Relaxed structures: P63/mmc Sc2O2S(0001) on Pnnm FeAs2(001)

6 cells of Sc2O2S(0001) on 2 of FeAs2(001), with [1-100] along [010]; the film is strained by −0.9% and −2.6% in the plane and +1.4% along its normal. The learned potential PET-MAD placed the film on the substrate, for up to three pairs of terminations. DFT then relaxed up to 6 Å on each side of the interface, with the rest of the substrate held and the rest of the film rigid, and the same atoms of each slab alone.

The interface (64 As, 32 Fe, 36 O, 18 S and 36 Sc atoms), relaxed in r2SCAN+rVV10:
186
Lattice="0 5.9521 0 -10.4822 0 0 0 0 56" pbc="T T F"
As -8.764 5.07 7.548
As -3.522 5.07 7.548
As -6.957 0.884 7.551
As -1.716 0.884 7.551
Fe -7.859 2.978 7.677
Fe -2.618 2.978 7.677
Fe -10.479 0.001 8.911
Fe -5.237 0.001 8.911
As -9.552 2.15 8.897
As -4.311 2.15 8.897
As -6.167 3.803 8.896
As -0.926 3.803 8.896
As -6.927 0.822 10.367
As -1.686 0.822 10.367
Fe -7.861 2.977 10.397
Fe -2.62 2.977 10.397
As -8.791 5.133 10.368
As -3.55 5.133 10.368
Fe -10.48 0.001 11.799
Fe -5.239 0.001 11.799
As -9.543 2.162 11.789
As -4.301 2.162 11.789
As -6.179 3.789 11.789
As -0.938 3.789 11.789
As -6.926 0.818 13.222
As -1.685 0.818 13.222
Fe -7.862 2.976 13.222
Fe -2.621 2.976 13.222
As -8.797 5.134 13.222
As -3.556 5.134 13.222
Fe -5.241 0 14.654
Fe 0 0 14.654
As -9.547 2.158 14.654
As -4.306 2.158 14.654
As -6.177 3.794 14.654
As -0.936 3.794 14.654
As -6.926 0.818 16.085
As -1.685 0.818 16.085
Fe -7.862 2.976 16.085
Fe -2.621 2.976 16.085
As -8.797 5.134 16.085
As -3.556 5.134 16.085
Fe -5.241 0 17.517
Fe 0 0 17.517
As -9.547 2.158 17.517
As -4.306 2.158 17.517
As -6.177 3.794 17.517
As -0.936 3.794 17.517
As -6.926 0.818 18.949
As -1.685 0.818 18.949
Fe -7.862 2.976 18.949
Fe -2.621 2.976 18.949
As -8.797 5.134 18.949
As -3.556 5.134 18.949
Fe -5.241 0 20.381
Fe 0 0 20.381
As -9.547 2.158 20.381
As -4.306 2.158 20.381
As -6.177 3.794 20.381
As -0.936 3.794 20.381
As -6.926 0.818 21.812
As -1.685 0.818 21.812
Fe -7.862 2.976 21.812
Fe -2.621 2.976 21.812
As -8.797 5.134 21.812
As -3.556 5.134 21.812
Fe -5.241 0 23.244
Fe 0 0 23.244
As -9.547 2.158 23.244
As -4.306 2.158 23.244
As -6.177 3.794 23.244
As -0.936 3.794 23.244
As -6.936 0.812 24.691
As -1.672 0.813 24.705
Fe -7.862 2.975 24.703
Fe -2.613 2.979 24.665
As -8.8 5.143 24.722
As -3.558 5.139 24.678
As -0.899 3.805 26.043
Fe -10.467 0.001 26.123
As -9.541 2.13 26.09
As -4.319 2.155 26.078
As -6.187 3.794 26.092
Fe -5.269 5.948 26.108
Fe -2.618 2.998 27.438
As -3.546 5.159 27.533
As -6.894 0.768 27.648
As -1.712 0.846 27.641
Fe -7.872 2.932 27.583
As -8.806 5.104 27.793
As -0.975 3.814 28.737
As -6.115 3.783 28.813
As -9.601 2.059 28.854
As -4.264 2.176 28.854
Fe -5.137 5.919 28.968
Fe -0.096 5.921 28.997
O -4.282 5.864 30.833
O -0.731 0.044 30.948
O -9.385 2.942 31.042
O -7.648 0.003 31.079
O -6.021 2.941 31.132
O -2.393 3.001 31.12
Sc -4.183 1.99 31.548
Sc -9.411 4.991 31.475
Sc -0.697 2.004 31.627
Sc -2.464 4.96 31.569
Sc -7.687 1.94 31.703
Sc -5.99 4.926 31.653
S -9.457 0.964 33.401
S -5.915 0.97 33.417
S -2.465 0.963 33.355
S -7.717 3.959 33.439
S -4.19 3.964 33.384
S -0.686 3.985 33.378
Sc -7.694 1.977 35.212
Sc -4.201 1.971 35.2
Sc -0.704 1.975 35.197
Sc -9.442 4.948 35.198
Sc -5.95 4.949 35.206
Sc -2.451 4.946 35.193
O -9.449 2.949 35.745
O -2.45 2.95 35.727
O -5.941 2.952 35.743
O -7.695 5.936 35.745
O -4.192 5.93 35.739
O -0.714 5.936 35.736
O -7.695 1.984 37.386
O -4.2 1.984 37.386
O -0.706 1.984 37.386
O -9.442 4.96 37.386
O -5.947 4.96 37.386
O -2.454 4.96 37.386
Sc -9.441 2.966 37.927
Sc -5.947 2.966 37.927
Sc -2.453 2.966 37.927
Sc -7.694 5.942 37.927
Sc -4.2 5.942 37.927
Sc -0.706 5.942 37.927
S -9.441 0.985 39.735
S -5.947 0.985 39.735
S -2.453 0.985 39.735
S -7.694 3.961 39.735
S -4.2 3.961 39.735
S -0.706 3.961 39.735
Sc -9.441 2.966 41.543
Sc -5.947 2.966 41.543
Sc -2.453 2.966 41.543
Sc -7.694 5.942 41.543
Sc -4.2 5.942 41.543
Sc -0.706 5.942 41.543
O -7.695 1.984 42.084
O -4.2 1.984 42.084
O -0.706 1.984 42.084
O -9.442 4.96 42.084
O -5.947 4.96 42.084
O -2.453 4.96 42.084
O -9.445 2.952 43.733
O -5.951 2.952 43.733
O -2.457 2.952 43.733
O -7.698 5.928 43.733
O -4.204 5.928 43.733
O -0.71 5.928 43.733
Sc -7.697 1.97 44.267
Sc -4.203 1.97 44.267
Sc -0.709 1.97 44.267
Sc -9.444 4.946 44.267
Sc -5.95 4.946 44.267
Sc -2.456 4.946 44.267
S -9.445 0.975 46.07
S -5.951 0.975 46.07
S -2.457 0.975 46.07
S -7.698 3.951 46.07
S -4.204 3.951 46.07
S -0.71 3.951 46.07
Sc -7.698 1.97 47.866
Sc -4.204 1.97 47.866
Sc -0.71 1.97 47.866
Sc -9.445 4.946 47.866
Sc -5.951 4.946 47.866
Sc -2.457 4.946 47.866
O -9.444 2.957 48.468
O -5.95 2.957 48.468
O -2.456 2.957 48.468
O -7.697 5.933 48.468
O -4.203 5.933 48.468
O -0.709 5.933 48.468

The strained slab of P63/mmc Sc2O2S(0001) alone (36 O, 18 S and 36 Sc atoms), relaxed in r2SCAN+rVV10:
90
Lattice="0 5.9521 0 -10.4822 0 0 0 0 30.72" pbc="T T F"
O -9.505 2.918 6.63
O -6.011 2.918 6.63
O -2.517 2.918 6.63
O -7.758 5.894 6.63
O -4.264 5.894 6.63
O -0.769 5.894 6.63
Sc -7.758 1.933 7.223
Sc -4.264 1.933 7.223
Sc -0.77 1.932 7.223
Sc -9.505 4.909 7.223
Sc -6.011 4.909 7.223
Sc -2.518 4.908 7.223
S -9.505 0.938 9.02
S -6.011 0.938 9.021
S -2.517 0.938 9.021
S -7.758 3.914 9.02
S -4.264 3.914 9.02
S -0.77 3.914 9.02
Sc -7.758 1.934 10.826
Sc -4.264 1.934 10.826
Sc -0.77 1.934 10.826
Sc -9.505 4.91 10.826
Sc -6.011 4.91 10.826
Sc -2.517 4.91 10.826
O -9.505 2.916 11.364
O -6.011 2.916 11.364
O -2.517 2.916 11.364
O -7.758 5.891 11.364
O -4.264 5.891 11.364
O -0.77 5.891 11.364
O -7.758 1.946 13.008
O -4.264 1.946 13.008
O -0.77 1.946 13.008
O -9.505 4.922 13.008
O -6.011 4.922 13.008
O -2.517 4.922 13.008
Sc -9.505 2.928 13.55
Sc -6.011 2.928 13.55
Sc -2.517 2.928 13.55
Sc -7.758 5.904 13.55
Sc -4.264 5.904 13.55
Sc -0.77 5.904 13.55
S -9.505 0.947 15.358
S -6.011 0.947 15.358
S -2.517 0.947 15.358
S -7.758 3.923 15.358
S -4.263 3.923 15.358
S -0.769 3.923 15.358
Sc -9.505 2.928 17.166
Sc -6.011 2.928 17.166
Sc -2.517 2.928 17.166
Sc -7.758 5.904 17.166
Sc -4.264 5.904 17.166
Sc -0.769 5.904 17.166
O -7.758 1.946 17.707
O -4.264 1.946 17.707
O -0.77 1.946 17.707
O -9.505 4.922 17.707
O -6.011 4.922 17.707
O -2.517 4.922 17.707
O -9.508 2.914 19.356
O -6.014 2.914 19.356
O -2.52 2.914 19.356
O -7.761 5.89 19.356
O -4.267 5.89 19.356
O -0.773 5.89 19.356
Sc -7.761 1.932 19.89
Sc -4.266 1.932 19.89
Sc -0.772 1.932 19.89
Sc -9.508 4.908 19.89
Sc -6.013 4.908 19.89
Sc -2.519 4.908 19.89
S -9.508 0.937 21.693
S -6.014 0.937 21.693
S -2.52 0.937 21.693
S -7.761 3.913 21.693
S -4.267 3.913 21.693
S -0.773 3.913 21.693
Sc -7.762 1.932 23.489
Sc -4.268 1.932 23.489
Sc -0.773 1.932 23.489
Sc -9.509 4.908 23.489
Sc -6.014 4.908 23.489
Sc -2.52 4.908 23.489
O -9.507 2.919 24.091
O -6.013 2.919 24.091
O -2.519 2.919 24.091
O -7.76 5.895 24.091
O -4.266 5.895 24.091
O -0.772 5.895 24.091
